Relaxed structures: Pna21 ZnGeN2(010) on P41212 SiO2(101)

3 cells of ZnGeN2(010) on 2 of SiO2(101), with [001] along [010]; the film is strained by +3.7% and −4.4% in the plane and +0.2% along its normal. The learned potential PET-MAD placed the film on the substrate, for up to three pairs of terminations. DFT then relaxed up to 6 Å on each side of the interface, with the rest of the substrate held and the rest of the film rigid, and the same atoms of each slab alone.

The strained slab of Pna21 ZnGeN2(010) alone (36 Ge, 72 N and 36 Zn atoms), relaxed in r2SCAN+rVV10:
144
Lattice="4.9536 0 0 0 16.9154 0 0 0 32" pbc="T T F"
N 3.384 2.072 7.003
N 3.384 7.711 7.003
N 3.384 13.349 7.003
N 0.75 0.161 7.282
Zn 1.499 2.002 7.306
N 0.751 5.799 7.282
Zn 1.5 7.641 7.306
N 0.751 11.438 7.282
Zn 1.499 13.279 7.306
Ge 3.964 0.473 7.432
Ge 3.964 6.111 7.432
Ge 3.964 11.75 7.432
Zn 3.867 3.073 8.678
N 3.232 4.981 8.674
Zn 3.867 8.712 8.678
N 3.232 10.619 8.674
Zn 3.867 14.35 8.678
N 3.232 16.258 8.674
Ge 1.393 4.944 8.769
Ge 1.393 10.583 8.769
Ge 1.393 16.221 8.769
N 0.903 3.147 8.874
N 0.903 8.786 8.874
N 0.903 14.424 8.874
N 0.909 0.322 10.286
N 0.909 5.96 10.286
N 0.909 11.598 10.286
Zn 3.86 0.226 10.431
Ge 1.411 2.129 10.368
Zn 3.86 5.865 10.431
Ge 1.411 7.768 10.368
Zn 3.86 11.503 10.431
Ge 1.411 13.406 10.368
N 3.249 2.181 10.459
N 3.249 7.819 10.459
N 3.249 13.457 10.459
N 0.768 2.948 11.894
N 0.768 8.586 11.894
N 0.768 14.225 11.894
Ge 3.883 2.989 11.991
Zn 1.381 4.898 11.961
Ge 3.883 8.627 11.991
Zn 1.381 10.536 11.961
Ge 3.883 14.265 11.991
Zn 1.381 16.175 11.961
N 3.382 4.795 12.081
N 3.382 10.434 12.081
N 3.382 16.072 12.081
N 3.382 1.976 13.486
N 3.382 7.614 13.486
N 3.382 13.252 13.486
Ge 3.884 0.168 13.573
Zn 1.383 2.076 13.61
Ge 3.884 5.807 13.573
Zn 1.383 7.714 13.61
Ge 3.884 11.445 13.573
Zn 1.383 13.352 13.61
N 0.769 0.125 13.68
N 0.769 5.763 13.68
N 0.769 11.402 13.68
N 3.244 4.988 15.103
N 3.244 10.627 15.103
N 3.244 16.265 15.103
Zn 3.863 3.04 15.173
Ge 1.406 4.947 15.21
Zn 3.863 8.678 15.173
Ge 1.406 10.585 15.21
Zn 3.863 14.317 15.173
Ge 1.406 16.224 15.21
N 0.907 3.139 15.297
N 0.907 8.777 15.297
N 0.907 14.416 15.297
N 0.905 0.321 16.702
N 0.905 5.96 16.702
N 0.905 11.598 16.702
Zn 3.861 0.221 16.825
Ge 1.407 2.128 16.791
Zn 3.861 5.859 16.825
Ge 1.407 7.766 16.791
Zn 3.861 11.498 16.825
Ge 1.407 13.405 16.791
N 3.245 2.171 16.893
N 3.245 7.809 16.893
N 3.245 13.448 16.893
N 0.768 2.946 18.32
N 0.768 8.585 18.32
N 0.768 14.223 18.32
Ge 3.883 2.988 18.424
Zn 1.383 4.896 18.388
Ge 3.883 8.626 18.424
Zn 1.383 10.534 18.388
Ge 3.883 14.264 18.424
Zn 1.383 16.173 18.388
N 3.382 4.795 18.512
N 3.382 10.434 18.512
N 3.382 16.072 18.512
N 3.382 1.976 19.917
N 3.382 7.614 19.917
N 3.382 13.252 19.917
Ge 3.884 0.168 20.004
Zn 1.383 2.076 20.041
Ge 3.884 5.807 20.004
Zn 1.383 7.714 20.041
Ge 3.884 11.445 20.004
Zn 1.383 13.352 20.041
N 0.769 0.125 20.111
N 0.769 5.763 20.111
N 0.769 11.402 20.111
N 3.253 4.998 21.542
N 3.253 10.636 21.542
N 3.253 16.275 21.542
Zn 3.863 3.044 21.56
Ge 1.414 4.946 21.629
Zn 3.863 8.682 21.56
Ge 1.414 10.585 21.629
Zn 3.863 14.321 21.56
Ge 1.414 16.223 21.629
N 0.911 3.136 21.721
N 0.911 8.774 21.721
N 0.911 14.413 21.721
N 0.911 0.322 23.128
N 0.911 5.961 23.128
N 0.911 11.599 23.128
Ge 1.393 2.12 23.231
Ge 1.393 7.758 23.231
Ge 1.393 13.397 23.231
Zn 3.876 0.251 23.319
N 3.232 2.153 23.336
Zn 3.876 5.89 23.319
N 3.232 7.792 23.336
Zn 3.876 11.528 23.319
N 3.232 13.43 23.336
Ge 3.967 3.288 24.556
Ge 3.967 8.927 24.556
Ge 3.967 14.565 24.556
N 0.751 2.97 24.726
Zn 1.501 4.807 24.687
N 0.751 8.609 24.726
Zn 1.501 10.446 24.687
N 0.751 14.247 24.726
Zn 1.501 16.084 24.687
N 3.378 4.877 24.996
N 3.378 10.515 24.996
N 3.378 16.154 24.996

The interface (36 Ge, 72 N, 80 O, 40 Si and 36 Zn atoms), relaxed in r2SCAN+rVV10:
264
Lattice="4.9536 0 0 0 16.9154 0 0 0 51.84" pbc="T T F"
O 3.907 5.023 6.505
O 3.907 13.48 6.505
Si 4.208 5.911 7.72
O 3.921 7.579 7.658
Si 4.208 14.369 7.72
O 3.921 16.037 7.658
O 0.823 5.942 8.26
O 0.823 14.4 8.26
O 2.117 0.856 8.47
O 4.556 1.629 8.47
O 2.117 9.314 8.47
O 4.556 10.087 8.47
Si 1.109 2.041 8.577
Si 1.109 10.499 8.577
Si 3.637 0.254 8.706
Si 3.637 8.712 8.706
O 1.571 3.469 8.923
O 1.571 11.927 8.923
O 3.326 5.465 9.082
O 3.326 13.923 9.082
Si 1.78 5.123 9.214
Si 1.78 13.581 9.214
O 3.789 8.297 10.248
O 3.789 16.755 10.248
O 1.321 5.317 10.74
O 1.321 13.775 10.74
Si 3.987 0.318 11.786
O 3.653 1.9 11.788
Si 3.987 8.776 11.786
O 3.653 10.358 11.788
O 0.569 0.077 12.218
Si 0.964 4.868 12.228
O 0.569 8.535 12.218
Si 0.964 13.326 12.228
O 4.385 4.381 12.321
O 4.385 12.838 12.321
O 1.908 3.646 12.694
O 1.908 12.104 12.694
Si 3.441 3.158 12.788
O 3.046 7.95 12.798
Si 3.441 11.616 12.788
O 3.046 16.408 12.798
O 1.174 6.131 13.207
Si 1.513 7.708 13.232
O 1.174 14.589 13.207
Si 1.513 16.166 13.232
O 3.779 2.687 14.293
O 3.779 11.144 14.293
O 1.302 8.242 14.738
O 1.302 16.699 14.738
Si 3.989 3.22 15.799
O 3.651 4.797 15.824
Si 3.989 11.678 15.799
O 3.651 13.255 15.824
O 0.569 2.978 16.233
Si 0.964 7.77 16.243
O 0.569 11.436 16.233
Si 0.964 16.227 16.243
O 4.385 7.282 16.337
O 4.385 15.74 16.337
O 1.908 6.547 16.709
O 1.908 15.005 16.709
O 3.046 2.393 16.813
Si 3.441 6.06 16.803
O 3.046 10.851 16.813
Si 3.441 14.517 16.803
O 1.174 0.575 17.223
Si 1.513 2.152 17.247
O 1.174 9.033 17.223
Si 1.513 10.61 17.247
O 3.779 5.588 18.308
O 3.779 14.046 18.308
O 1.302 2.685 18.753
O 1.302 11.143 18.753
Si 3.989 6.121 19.814
O 3.651 7.698 19.839
Si 3.989 14.579 19.814
O 3.651 16.156 19.839
O 0.569 5.88 20.248
O 0.569 14.337 20.248
Si 0.964 2.213 20.258
Si 0.964 10.671 20.258
O 4.385 1.726 20.352
O 4.385 10.183 20.352
O 1.908 0.991 20.724
O 1.908 9.449 20.724
Si 3.441 0.503 20.818
O 3.046 5.295 20.828
Si 3.441 8.961 20.818
O 3.046 13.752 20.828
O 1.168 3.482 21.242
O 1.257 11.896 21.187
Si 1.503 13.47 21.229
Si 1.514 5.056 21.265
O 3.863 8.464 22.28
O 3.714 0.398 22.449
O 1.075 13.74 22.728
O 1.331 5.611 22.775
Si 4.547 8.954 23.646
O 4.701 10.548 23.724
O 1.084 8.336 23.757
Si 4.142 0.695 24.015
Si 1.709 13.343 24.17
O 0.599 16.849 24.159
Si 1.355 5.217 24.328
O 2.838 12.196 24.346
O 2.506 14.746 24.353
O 4.309 2.274 24.54
O 2.309 3.944 24.59
O 4.821 4.828 24.81
O 3.595 8.341 24.807
Si 4.251 11.602 24.897
O 2.972 0.229 25.049
Si 2.02 8.096 25.048
O 0.421 12.779 24.99
Si 1.765 16.041 24.98
Si 3.765 3.646 25.227
O 1.971 6.442 25.259
O 1.057 15.273 26.179
O 1.503 8.938 26.309
N 4.021 10.734 26.356
N 3.547 3.973 26.978
Ge 0.516 10.12 27.286
Zn 2.682 5.929 27.389
N 3.482 15.545 27.539
Zn 3.058 11.854 27.571
Zn 2.759 0.352 27.693
N 0.852 0.586 27.683
N 0.746 6.024 27.668
Ge 0.262 15.72 27.663
Ge 0.173 4.356 27.764
N 1.231 11.65 27.893
N 0.641 8.989 28.863
N 3.324 7.049 29.039
Ge 0.226 7.176 29.009
Ge 0.308 1.46 29.135
N 0.8 3.305 29.064
Zn 2.776 3.306 29.119
Ge 0.474 12.789 29.122
N 0.912 14.579 29.056
Zn 2.883 14.653 29.097
N 3.434 1.486 29.273
Zn 2.62 8.971 29.257
N 3.593 12.715 29.254
N 0.886 6.405 30.589
N 0.953 0.701 30.694
Ge 2.727 6.293 30.673
Zn 0.342 10.066 30.653
Ge 2.846 11.932 30.741
N 1.017 11.969 30.71
Zn 0.35 15.627 30.678
Ge 2.786 0.625 30.781
Zn 0.313 4.447 30.759
N 3.254 4.492 30.751
N 3.289 10.075 30.784
N 3.316 15.77 30.866
N 3.291 1.69 32.246
N 3.267 7.292 32.163
N 3.32 12.94 32.243
Ge 2.789 3.472 32.302
Zn 0.319 7.226 32.346
Ge 2.787 9.107 32.312
Ge 2.793 14.747 32.31
Zn 0.329 1.556 32.363
N 0.952 3.525 32.41
N 0.952 9.164 32.41
Zn 0.362 12.866 32.354
N 0.952 14.802 32.41
N 3.43 4.3 33.833
N 3.43 9.939 33.833
N 3.43 15.577 33.833
Zn 2.812 0.61 33.903
Ge 0.315 4.341 33.94
Zn 2.812 6.249 33.903
Ge 0.315 9.98 33.94
Zn 2.812 11.887 33.903
Ge 0.315 15.618 33.94
N 0.814 0.511 34.027
N 0.814 6.149 34.027
N 0.814 11.788 34.027
N 0.816 3.329 35.432
N 0.816 8.967 35.432
N 0.816 14.606 35.432
Ge 0.314 1.522 35.521
Ge 0.314 7.16 35.521
Ge 0.314 12.799 35.521
N 3.43 1.479 35.623
Zn 2.814 3.429 35.554
N 3.43 7.117 35.623
Zn 2.814 9.068 35.554
N 3.43 12.756 35.623
Zn 2.814 14.706 35.554
N 0.953 0.704 37.05
Zn 0.338 4.393 37.118
N 0.953 6.342 37.05
Zn 0.338 10.031 37.118
N 0.953 11.981 37.05
Zn 0.338 15.669 37.118
Ge 2.791 0.662 37.154
N 3.292 4.493 37.242
Ge 2.791 6.301 37.154
N 3.292 10.132 37.242
Ge 2.791 11.939 37.154
N 3.292 15.77 37.242
N 3.292 1.674 38.647
N 3.292 7.313 38.647
N 3.292 12.951 38.647
Ge 2.791 3.482 38.734
Ge 2.791 9.12 38.734
Ge 2.791 14.758 38.734
Zn 0.338 1.574 38.771
N 0.952 3.525 38.841
Zn 0.338 7.213 38.771
N 0.952 9.164 38.841
Zn 0.338 12.851 38.771
N 0.952 14.802 38.841
Zn 2.812 0.61 40.334
N 3.43 4.3 40.264
Zn 2.812 6.249 40.334
N 3.43 9.939 40.264
Zn 2.812 11.887 40.334
N 3.43 15.577 40.264
Ge 0.315 4.341 40.371
Ge 0.315 9.98 40.371
Ge 0.315 15.618 40.371
N 0.814 0.511 40.458
N 0.814 6.149 40.458
N 0.814 11.788 40.458
Ge 0.308 1.527 41.934
N 0.807 3.339 41.872
Zn 2.809 3.411 41.942
Ge 0.308 7.165 41.934
N 0.807 8.978 41.872
Zn 2.809 9.05 41.942
Ge 0.308 12.804 41.934
N 0.807 14.616 41.872
Zn 2.809 14.688 41.942
N 3.423 1.466 42.051
N 3.423 7.104 42.051
N 3.423 12.743 42.051
N 0.943 0.722 43.482
N 0.943 6.36 43.482
N 0.943 11.999 43.482
Ge 2.777 0.657 43.596
Zn 0.333 4.434 43.621
Ge 2.777 6.295 43.596
Zn 0.333 10.072 43.621
Ge 2.777 11.934 43.596
Zn 0.333 15.71 43.621
N 3.312 4.508 43.687
N 3.312 10.147 43.687
N 3.312 15.785 43.687
Ge 2.597 3.335 44.903
Ge 2.597 8.974 44.903
Ge 2.597 14.612 44.903
Zn 0.24 1.832 45.001
Zn 0.24 7.471 45.001
Zn 0.24 13.109 45.001
N 3.295 1.673 45.055
N 3.295 7.312 45.055
N 3.295 12.95 45.055
N 0.932 3.591 45.336
N 0.932 9.23 45.336
N 0.932 14.868 45.336

The strained slab of Pna21 ZnGeN2(010) alone (36 Ge, 72 N and 36 Zn atoms), relaxed in r2SCAN+rVV10:
144
Lattice="4.9536 0 0 0 16.9154 0 0 0 32" pbc="T T F"
N 3.393 4.24 7.008
N 3.393 9.878 7.008
N 3.393 15.517 7.008
Zn 2.72 0.377 7.32
N 0.812 0.514 7.294
Zn 2.72 6.015 7.32
N 0.812 6.152 7.294
Zn 2.72 11.654 7.319
N 0.812 11.791 7.294
Ge 0.113 4.485 7.421
Ge 0.113 10.124 7.42
Ge 0.113 15.762 7.421
Ge 0.296 1.531 8.743
N 0.825 3.32 8.663
Zn 2.803 3.392 8.709
Ge 0.296 7.169 8.743
N 0.825 8.959 8.663
Zn 2.803 9.03 8.709
Ge 0.296 12.808 8.743
N 0.825 14.597 8.663
Zn 2.803 14.669 8.71
N 3.416 1.47 8.867
N 3.416 7.109 8.867
N 3.416 12.747 8.867
N 0.94 0.723 10.296
N 0.939 6.361 10.296
N 0.939 12 10.296
Ge 2.778 0.659 10.405
Zn 0.329 4.413 10.384
Ge 2.778 6.297 10.405
Zn 0.329 10.052 10.384
Ge 2.778 11.936 10.405
Zn 0.329 15.69 10.384
N 3.279 4.488 10.468
N 3.279 10.127 10.468
N 3.279 15.765 10.468
N 3.283 1.678 11.888
N 3.283 7.316 11.888
N 3.283 12.955 11.888
Zn 0.329 1.577 12.009
Ge 2.787 3.482 11.96
Zn 0.329 7.215 12.009
Ge 2.787 9.12 11.96
Zn 0.33 12.854 12.009
Ge 2.787 14.759 11.96
N 0.947 3.526 12.071
N 0.947 9.165 12.071
N 0.947 14.803 12.071
N 3.425 4.301 13.494
N 3.425 9.94 13.494
N 3.425 15.578 13.494
Zn 2.807 0.612 13.565
Ge 0.309 4.343 13.601
Zn 2.807 6.25 13.565
Ge 0.309 9.981 13.601
Zn 2.807 11.888 13.565
Ge 0.309 15.62 13.601
N 0.808 0.512 13.689
N 0.808 6.151 13.689
N 0.808 11.789 13.689
N 0.811 3.33 15.093
N 0.811 8.968 15.093
N 0.811 14.607 15.093
Ge 0.309 1.523 15.182
Zn 2.808 3.43 15.216
Ge 0.309 7.162 15.182
Zn 2.808 9.069 15.216
Ge 0.309 12.8 15.182
Zn 2.808 14.707 15.216
N 3.424 1.48 15.285
N 3.424 7.119 15.285
N 3.424 12.757 15.285
N 0.947 0.705 16.712
N 0.947 6.343 16.712
N 0.947 11.982 16.712
Ge 2.786 0.663 16.816
Zn 0.332 4.394 16.779
Ge 2.786 6.302 16.816
Zn 0.332 10.032 16.779
Ge 2.786 11.941 16.816
Zn 0.332 15.671 16.779
N 3.287 4.494 16.904
N 3.287 10.133 16.904
N 3.287 15.771 16.904
N 3.287 1.676 18.308
N 3.287 7.314 18.308
N 3.287 12.953 18.308
Zn 0.332 1.575 18.432
Ge 2.785 3.483 18.396
Zn 0.332 7.214 18.432
Ge 2.785 9.121 18.396
Zn 0.332 12.852 18.432
Ge 2.785 14.76 18.396
N 0.947 3.526 18.502
N 0.947 9.165 18.502
N 0.947 14.803 18.502
N 3.425 4.301 19.925
N 3.425 9.94 19.925
N 3.425 15.578 19.925
Zn 2.807 0.612 19.996
Ge 0.309 4.343 20.032
Zn 2.807 6.25 19.996
Ge 0.309 9.981 20.032
Zn 2.807 11.888 19.996
Ge 0.309 15.62 20.032
N 0.808 0.512 20.12
N 0.808 6.151 20.12
N 0.808 11.789 20.12
N 0.801 3.34 21.534
N 0.801 8.979 21.534
N 0.801 14.617 21.534
Ge 0.303 1.528 21.596
Zn 2.803 3.413 21.603
Ge 0.303 7.167 21.596
Zn 2.803 9.051 21.603
Ge 0.303 12.805 21.596
Zn 2.803 14.69 21.603
N 3.418 1.467 21.712
N 3.418 7.106 21.712
N 3.418 12.744 21.712
N 0.937 0.723 23.143
N 0.937 6.362 23.143
N 0.937 12 23.143
Ge 2.771 0.658 23.258
Zn 0.328 4.435 23.282
N 3.306 4.509 23.348
Ge 2.771 6.296 23.258
Zn 0.328 10.073 23.282
N 3.306 10.148 23.348
Ge 2.771 11.935 23.258
Zn 0.328 15.712 23.282
N 3.306 15.786 23.348
Ge 2.591 3.337 24.565
Ge 2.591 8.975 24.565
Ge 2.591 14.614 24.565
N 3.289 1.675 24.717
Zn 0.235 1.833 24.662
N 3.289 7.313 24.717
Zn 0.235 7.472 24.662
N 3.289 12.951 24.717
Zn 0.235 13.11 24.662
N 0.927 3.592 24.997
N 0.927 9.231 24.997
N 0.927 14.869 24.997
